Relaxed structures from a DFT study of Sn on Si's site next to interstitial C in Si (Fd-3m)

They can include metastable forms, forms that only their symmetry keeps from distorting, and reference structures, such as a clean host or a free molecule. Many lattices were held, and may come from another functional. Learned potentials proposed many of the starting structures, and made any amorphous part.

A supercell with the defect (1 C, 215 Si and 1 Sn atoms, charge +1, net moment 1 μB), relaxed in r2SCAN:
217
Lattice="16.3327 0 0 0 0 16.3327 0 -16.3327 0" pbc="T T T"
Si 0.672 -15.66 0.696
Si 6.142 -15.656 0.697
Si 11.564 -15.655 0.682
Si 3.407 -12.925 0.693
Si 8.88 -12.922 0.694
Si 14.285 -12.929 0.684
Si 0.678 -10.202 0.682
Si 6.139 -10.178 0.699
Si 11.57 -10.205 0.674
Si 3.404 -7.483 0.681
Si 8.849 -7.484 0.681
Si 14.288 -7.486 0.675
Si 0.671 -4.798 0.697
Si 6.127 -4.767 0.68
Si 11.564 -4.767 0.684
Si 3.404 -2.059 0.699
Si 14.263 -2.059 0.702
Si 8.85 -2.044 0.68
Si 4.774 -14.289 2.04
Si 10.218 -14.289 2.044
Si 15.644 -14.289 2.042
Si 2.04 -11.56 2.039
Si 7.507 -11.556 2.033
Si 12.924 -11.564 2.038
Si 4.772 -8.82 2.041
Si 10.211 -8.844 2.039
Si 15.649 -8.839 2.038
Si 2.043 -6.134 2.045
Si 7.488 -6.122 2.042
Si 12.929 -6.126 2.041
Si 10.206 -3.404 2.044
Si 15.641 -3.424 2.039
Si 2.04 -0.689 2.044
Si 7.497 -0.687 2.049
Si 12.906 -0.688 2.042
Si 4.77 -3.414 2.05
Si 3.404 -15.65 3.389
Si 8.859 -15.652 3.4
Si 14.263 -15.652 3.379
Si 0.672 -12.919 3.391
Si 6.142 -12.918 3.38
Si 11.558 -12.922 3.395
Si 3.403 -10.18 3.376
Si 8.852 -10.199 3.408
Si 14.282 -10.197 3.39
Si 0.673 -7.474 3.396
Si 6.127 -7.474 3.411
Si 11.566 -7.483 3.402
Si 3.403 -4.777 3.401
Si 8.844 -4.762 3.404
Si 14.282 -4.77 3.411
Si 0.67 -2.059 3.384
Si 6.131 -2.048 3.402
Si 11.559 -2.045 3.411
Si 2.039 -14.285 4.735
Si 7.504 -14.276 4.741
Si 12.901 -14.292 4.737
Si 15.641 -11.555 4.743
Si 4.786 -11.529 4.706
Si 2.047 -8.817 4.735
Si 2.03 -3.419 4.744
Si 4.765 -0.678 4.744
Si 15.612 -0.703 4.708
Si 10.209 -11.562 4.767
Si 7.49 -8.836 4.765
Si 12.927 -8.842 4.762
Si 4.763 -6.124 4.772
Si 10.205 -6.121 4.763
Si 15.647 -6.125 4.77
Si 7.485 -3.403 4.769
Si 12.921 -3.406 4.769
Si 10.209 -0.679 4.769
Si 0.626 -15.664 6.034
Si 3.414 -12.873 6.036
Si 11.569 -15.651 6.13
Si 6.145 -15.65 6.081
Si 8.85 -12.927 6.126
Si 14.239 -12.911 6.068
Si 0.664 -10.155 6.068
Si 6.127 -10.201 6.118
Si 11.568 -10.2 6.128
Si 3.401 -7.486 6.131
Si 8.846 -7.477 6.128
Si 14.282 -7.484 6.129
Si 0.678 -4.766 6.128
Si 6.122 -4.764 6.128
Si 11.559 -4.763 6.13
Si 3.404 -2.062 6.081
Si 8.849 -2.041 6.123
Si 14.285 -2.044 6.123
Si 15.578 -14.305 7.371
Si 4.822 -14.203 7.367
Si 2.058 -11.49 7.373
Si 1.956 -0.737 7.365
Si 10.208 -14.288 7.488
Si 7.488 -11.561 7.481
Si 12.929 -11.565 7.482
Si 4.766 -8.851 7.489
Si 10.207 -8.839 7.485
Si 15.651 -8.844 7.482
Si 2.039 -6.126 7.49
Si 7.482 -6.119 7.491
Si 12.924 -6.122 7.486
Si 4.745 -3.406 7.472
Si 10.202 -3.398 7.491
Si 15.647 -3.404 7.485
Si 7.492 -0.661 7.467
Si 12.935 -0.68 7.489
Si 3.122 -15.371 8.452
Si 0.686 -12.935 8.595
Si 14.3 -15.637 8.839
Si 11.574 -12.928 8.846
Si 3.389 -10.214 8.842
Si 8.85 -10.203 8.846
Si 14.331 -10.247 8.845
Si 0.677 -7.49 8.849
Si 6.125 -7.487 8.849
Si 11.573 -7.49 8.849
Si 14.287 -4.768 8.849
Si 6.099 -2.012 8.781
Si 11.57 -2.041 8.849
Si 8.847 -15.648 8.851
Si 6.131 -12.925 8.85
Si 3.397 -4.764 8.854
Si 8.826 -4.743 8.853
Si 0.678 -2.048 8.852
C 1.918 -14.168 9.113
Si 7.52 -14.254 10.214
Si 12.935 -14.293 10.205
Si 15.734 -11.651 10.169
Si 4.762 -11.574 10.204
Si 10.226 -11.553 10.204
Si 2.044 -8.85 10.207
Si 12.953 -8.867 10.196
Si 7.489 -8.847 10.208
Si 4.763 -6.126 10.208
Si 10.203 -6.118 10.206
Si 15.636 -6.142 10.209
Si 2.003 -3.439 10.22
Si 7.445 -3.361 10.207
Si 12.929 -3.404 10.21
Si 10.209 -0.678 10.207
Si 15.656 -0.68 10.204
Sn 4.544 -0.461 10.248
Si 2.29 -14.541 10.81
Si 11.573 -15.653 11.567
Si 14.325 -12.952 11.553
Si 8.875 -12.904 11.571
Si 0.704 -10.244 11.552
Si 6.127 -10.211 11.571
Si 11.591 -10.209 11.564
Si 3.403 -7.49 11.569
Si 8.852 -7.487 11.568
Si 14.292 -7.508 11.569
Si 0.652 -4.793 11.577
Si 6.118 -4.76 11.568
Si 11.57 -4.769 11.57
Si 8.843 -2.035 11.567
Si 14.292 -2.045 11.573
Si 6.219 -15.524 11.687
Si 3.276 -2.141 11.69
Si 0.625 -15.817 11.77
Si 3.566 -12.878 11.771
Si 10.217 -14.29 12.928
Si 7.498 -11.564 12.937
Si 12.958 -11.58 12.914
Si 15.666 -8.875 12.915
Si 4.767 -8.847 12.929
Si 10.223 -8.847 12.923
Si 2.041 -6.133 12.931
Si 7.49 -6.121 12.924
Si 12.931 -6.139 12.926
Si 10.204 -3.406 12.925
Si 15.643 -3.415 12.942
Si 12.929 -0.683 12.93
Si 15.639 -14.29 12.987
Si 2.038 -11.56 12.986
Si 4.764 -3.427 12.959
Si 7.509 -0.681 12.957
Si 4.871 -14.262 13.11
Si 2.013 -0.788 13.107
Si 3.417 -15.669 14.345
Si 14.274 -15.671 14.32
Si 8.868 -15.65 14.306
Si 0.684 -12.937 14.329
Si 11.584 -12.93 14.28
Si 3.419 -10.194 14.316
Si 8.859 -10.2 14.286
Si 14.297 -10.214 14.286
Si 0.682 -7.502 14.282
Si 6.13 -7.484 14.286
Si 11.57 -7.487 14.292
Si 3.398 -4.784 14.31
Si 8.848 -4.765 14.291
Si 14.281 -4.778 14.293
Si 6.124 -2.042 14.298
Si 11.567 -2.048 14.288
Si 6.197 -12.879 14.405
Si 0.629 -2.115 14.403
Si 10.222 -11.567 15.64
Si 7.495 -8.84 15.645
Si 12.934 -8.848 15.646
Si 15.652 -6.139 15.642
Si 2.045 -14.299 15.681
Si 7.532 -14.295 15.698
Si 12.922 -14.289 15.661
Si 15.646 -11.564 15.664
Si 4.774 -11.539 15.697
Si 2.041 -8.842 15.659
Si 4.769 -6.133 15.656
Si 10.209 -6.125 15.652
Si 2.044 -3.448 15.7
Si 7.489 -3.405 15.652
Si 12.922 -3.412 15.65
Si 4.779 -0.697 15.687
Si 10.217 -0.685 15.656
Si 15.622 -0.695 15.698

A supercell with the defect (1 C, 63 Si and 1 Sn atoms, charge +1, net moment 1 μB), relaxed in r2SCAN:
65
Lattice="10.8884 0 0 0 0 10.8885 0 -10.8885 0" pbc="T T T"
Si 0.681 -10.26 0.661
Si 6.131 -10.21 0.672
Si 8.849 -7.493 0.671
Si 8.891 -2.042 0.661
Si 3.285 -7.582 0.784
Si 6.21 -4.64 0.776
Si 0.607 -4.92 0.868
Si 3.562 -1.979 0.874
Si 4.775 -8.86 2.043
Si 10.21 -8.88 2.013
Si 7.498 -6.132 2.038
Si 7.516 -0.681 2.017
Si 10.19 -3.393 2.09
Si 2.033 -0.671 2.085
Si 2.019 -6.221 2.184
Si 4.863 -3.376 2.196
Si 3.41 -10.195 3.405
Si 8.841 -10.204 3.392
Si 6.123 -7.484 3.398
Si 3.412 -4.777 3.434
Si 8.824 -4.78 3.41
Si 0.677 -2.041 3.43
Si 0.624 -7.555 3.454
Si 6.187 -1.985 3.464
Si 10.163 -6.155 4.744
Si 2.041 -8.863 4.761
Si 7.484 -8.841 4.758
Si 4.774 -6.136 4.775
Si 2.047 -3.403 4.765
Si 7.496 -3.396 4.765
Si 10.196 -0.665 4.761
Si 4.789 -0.626 4.751
Si 0.66 -10.177 6.107
Si 6.126 -10.184 6.139
Si 3.404 -7.515 6.104
Si 8.831 -7.49 6.134
Si 0.628 -4.784 6.051
Si 6.144 -4.771 6.111
Si 3.423 -1.991 6.059
Si 8.811 -2.024 6.101
Si 1.962 -6.179 7.374
Si 10.144 -3.421 7.387
Si 4.827 -3.32 7.386
Si 2.069 -0.612 7.397
Si 4.756 -8.847 7.491
Si 10.199 -8.84 7.49
Si 7.497 -6.112 7.484
Si 7.483 -0.664 7.485
Si 3.133 -4.498 8.465
Si 0.687 -2.057 8.601
Si 6.118 -7.467 8.797
Si 8.852 -4.747 8.847
Si 3.39 -10.209 8.854
Si 8.866 -10.229 8.854
Si 0.679 -7.49 8.852
Si 6.133 -2.033 8.852
C 1.923 -3.291 9.101
Si 2.011 -8.876 10.212
Si 7.476 -8.833 10.196
Si 10.209 -6.124 10.197
Sn 4.552 -5.917 10.23
Si 7.517 -3.371 10.204
Si 10.279 -0.754 10.163
Si 4.765 -0.682 10.199
Si 2.249 -3.61 10.816

A supercell with the defect (1 C, 63 Si and 1 Sn atoms, charge +1, net moment 1 μB), relaxed in HSE06:
65
Lattice="10.8884 0 0 0 0 10.8885 0 -10.8885 0" pbc="T T T"
Si 0.681 -10.26 0.661
Si 6.131 -10.209 0.671
Si 8.849 -7.493 0.67
Si 8.891 -2.041 0.663
Si 3.284 -7.58 0.785
Si 6.209 -4.639 0.776
Si 0.605 -4.926 0.87
Si 3.569 -1.976 0.875
Si 4.775 -8.859 2.043
Si 10.21 -8.879 2.013
Si 7.498 -6.132 2.038
Si 7.515 -0.679 2.017
Si 10.191 -3.393 2.089
Si 2.033 -0.672 2.084
Si 2.018 -6.222 2.186
Si 4.864 -3.376 2.197
Si 3.41 -10.195 3.405
Si 8.841 -10.203 3.393
Si 6.124 -7.484 3.397
Si 3.411 -4.777 3.433
Si 8.824 -4.78 3.409
Si 0.679 -2.043 3.43
Si 0.624 -7.556 3.456
Si 6.188 -1.984 3.465
Si 10.163 -6.154 4.743
Si 2.041 -8.864 4.761
Si 7.484 -8.841 4.758
Si 4.774 -6.135 4.773
Si 2.048 -3.403 4.766
Si 7.496 -3.396 4.765
Si 10.197 -0.666 4.759
Si 4.789 -0.626 4.751
Si 0.66 -10.179 6.107
Si 6.125 -10.184 6.139
Si 3.405 -7.514 6.103
Si 8.831 -7.489 6.134
Si 0.628 -4.784 6.052
Si 6.143 -4.771 6.11
Si 3.423 -1.992 6.061
Si 8.812 -2.024 6.1
Si 1.961 -6.18 7.373
Si 10.145 -3.421 7.386
Si 4.828 -3.32 7.386
Si 2.068 -0.613 7.399
Si 4.756 -8.846 7.49
Si 10.199 -8.841 7.488
Si 7.496 -6.111 7.483
Si 7.484 -0.664 7.483
Si 3.132 -4.5 8.463
Si 0.685 -2.058 8.603
Si 6.115 -7.464 8.798
Si 8.852 -4.747 8.846
Si 3.389 -10.209 8.853
Si 8.865 -10.228 8.853
Si 0.678 -7.492 8.851
Si 6.135 -2.033 8.851
C 1.924 -3.292 9.107
Si 2.011 -8.876 10.213
Si 7.475 -8.832 10.194
Si 10.208 -6.126 10.194
Sn 4.553 -5.916 10.233
Si 7.518 -3.37 10.204
Si 10.278 -0.752 10.163
Si 4.768 -0.68 10.196
Si 2.249 -3.61 10.82

A supercell with the defect (1 C, 63 Si and 1 Sn atoms, charge +1, net moment 1 μB), relaxed in PBEsol:
65
Lattice="10.8884 0 0 0 0 10.8885 0 -10.8885 0" pbc="T T T"
Si 0.679 -10.262 0.664
Si 6.132 -10.217 0.67
Si 8.851 -7.499 0.668
Si 8.896 -2.045 0.663
Si 3.289 -7.586 0.785
Si 6.208 -4.631 0.78
Si 0.617 -4.93 0.867
Si 3.569 -1.995 0.871
Si 4.783 -8.863 2.04
Si 10.211 -8.881 2.016
Si 7.495 -6.139 2.03
Si 7.518 -0.685 2.017
Si 10.203 -3.394 2.084
Si 2.032 -0.687 2.072
Si 2.018 -6.235 2.192
Si 4.874 -3.365 2.214
Si 3.406 -10.201 3.388
Si 8.838 -10.203 3.393
Si 6.124 -7.483 3.397
Si 3.412 -4.777 3.425
Si 8.823 -4.778 3.394
Si 0.68 -2.043 3.434
Si 0.614 -7.557 3.466
Si 6.196 -1.971 3.484
Si 10.151 -6.149 4.746
Si 2.042 -8.874 4.754
Si 7.482 -8.84 4.76
Si 4.772 -6.134 4.771
Si 2.052 -3.406 4.765
Si 7.505 -3.396 4.764
Si 10.195 -0.665 4.76
Si 4.783 -0.611 4.758
Si 0.658 -10.18 6.108
Si 3.407 -7.524 6.094
Si 8.828 -7.491 6.14
Si 0.626 -4.78 6.05
Si 6.153 -4.777 6.105
Si 3.426 -1.994 6.061
Si 8.816 -2.025 6.106
Si 6.122 -10.171 6.151
Si 1.954 -6.198 7.359
Si 10.152 -3.416 7.396
Si 4.849 -3.316 7.379
Si 2.07 -0.615 7.398
Si 4.752 -8.834 7.506
Si 10.201 -8.839 7.492
Si 7.493 -6.112 7.493
Si 7.481 -0.663 7.482
Si 3.109 -4.474 8.406
Si 0.687 -2.05 8.621
Si 6.092 -7.435 8.82
Si 8.855 -4.744 8.847
Si 3.386 -10.211 8.855
Si 8.856 -10.221 8.851
Si 0.679 -7.491 8.857
Si 6.136 -2.029 8.857
C 1.917 -3.292 9.102
Si 2.01 -8.879 10.214
Si 7.461 -8.824 10.194
Si 10.207 -6.124 10.199
Sn 4.499 -5.861 10.243
Si 7.519 -3.371 10.204
Si 4.76 -0.684 10.201
Si 10.269 -0.744 10.164
Si 2.328 -3.693 10.797

A supercell with the defect (1 C, 63 Si and 1 Sn atoms, charge +1, net moment 1 μB), relaxed in RPBE:
65
Lattice="10.8884 0 0 0 0 10.8885 0 -10.8885 0" pbc="T T T"
Si 0.679 -10.262 0.663
Si 6.133 -10.214 0.669
Si 8.851 -7.496 0.668
Si 8.894 -2.042 0.664
Si 3.282 -7.591 0.792
Si 6.215 -4.631 0.784
Si 0.618 -4.927 0.865
Si 3.569 -1.993 0.869
Si 4.782 -8.864 2.042
Si 10.21 -8.88 2.014
Si 7.499 -6.138 2.034
Si 7.517 -0.682 2.017
Si 10.203 -3.393 2.083
Si 2.033 -0.686 2.072
Si 2.016 -6.23 2.193
Si 4.872 -3.367 2.21
Si 3.407 -10.202 3.392
Si 8.84 -10.203 3.393
Si 6.124 -7.484 3.397
Si 3.413 -4.777 3.428
Si 8.827 -4.777 3.397
Si 0.681 -2.043 3.432
Si 0.615 -7.558 3.464
Si 6.194 -1.973 3.478
Si 10.154 -6.151 4.747
Si 2.043 -8.872 4.755
Si 7.483 -8.84 4.76
Si 4.774 -6.135 4.772
Si 2.051 -3.406 4.766
Si 7.504 -3.395 4.762
Si 10.196 -0.665 4.76
Si 4.785 -0.616 4.757
Si 0.659 -10.178 6.107
Si 6.123 -10.176 6.147
Si 3.407 -7.521 6.096
Si 8.828 -7.49 6.139
Si 0.627 -4.781 6.052
Si 6.151 -4.774 6.104
Si 3.424 -1.993 6.062
Si 8.814 -2.023 6.103
Si 1.955 -6.195 7.363
Si 10.146 -3.417 7.392
Si 4.845 -3.317 7.381
Si 2.068 -0.614 7.399
Si 4.751 -8.84 7.501
Si 10.199 -8.84 7.491
Si 7.493 -6.111 7.491
Si 7.482 -0.662 7.483
Si 3.108 -4.475 8.416
Si 0.675 -2.043 8.616
Si 6.099 -7.446 8.81
Si 8.854 -4.746 8.847
Si 3.387 -10.211 8.855
Si 8.857 -10.22 8.853
Si 0.678 -7.492 8.856
Si 6.137 -2.03 8.856
C 1.91 -3.285 9.104
Si 2.009 -8.88 10.214
Si 7.465 -8.824 10.194
Si 10.209 -6.124 10.198
Sn 4.511 -5.876 10.246
Si 7.52 -3.37 10.205
Si 4.763 -0.683 10.2
Si 10.266 -0.742 10.164
Si 2.327 -3.689 10.798
